Relaxed structures from a DFT study of the gas-phase insertion CuI + SiH2 → Cu(SiH2I)

They can include metastable forms and fragments. Learned potentials proposed many of the starting structures.

A free molecule (1 Cu, 2 H, 1 I and 1 Si atoms, singlet), relaxed in ωB97X-D3(BJ):
5
pbc="F F F"
Cu -0.996 -1.957 0.274
Si 0.145 -0.031 0.172
H 1.596 -0.157 -0.132
H 0.035 0.847 1.367
I -0.779 1.297 -1.68

The reactants' complex (1 Cu, 2 H, 1 I and 1 Si atoms, singlet), relaxed in ωB97X-D3(BJ):
5
pbc="F F F"
Cu -0.869 -0.069 -0.849
I -2.583 -0.19 -2.514
Si 0.696 0.051 0.678
H 2.026 -0.63 0.735
H 0.73 0.837 1.95
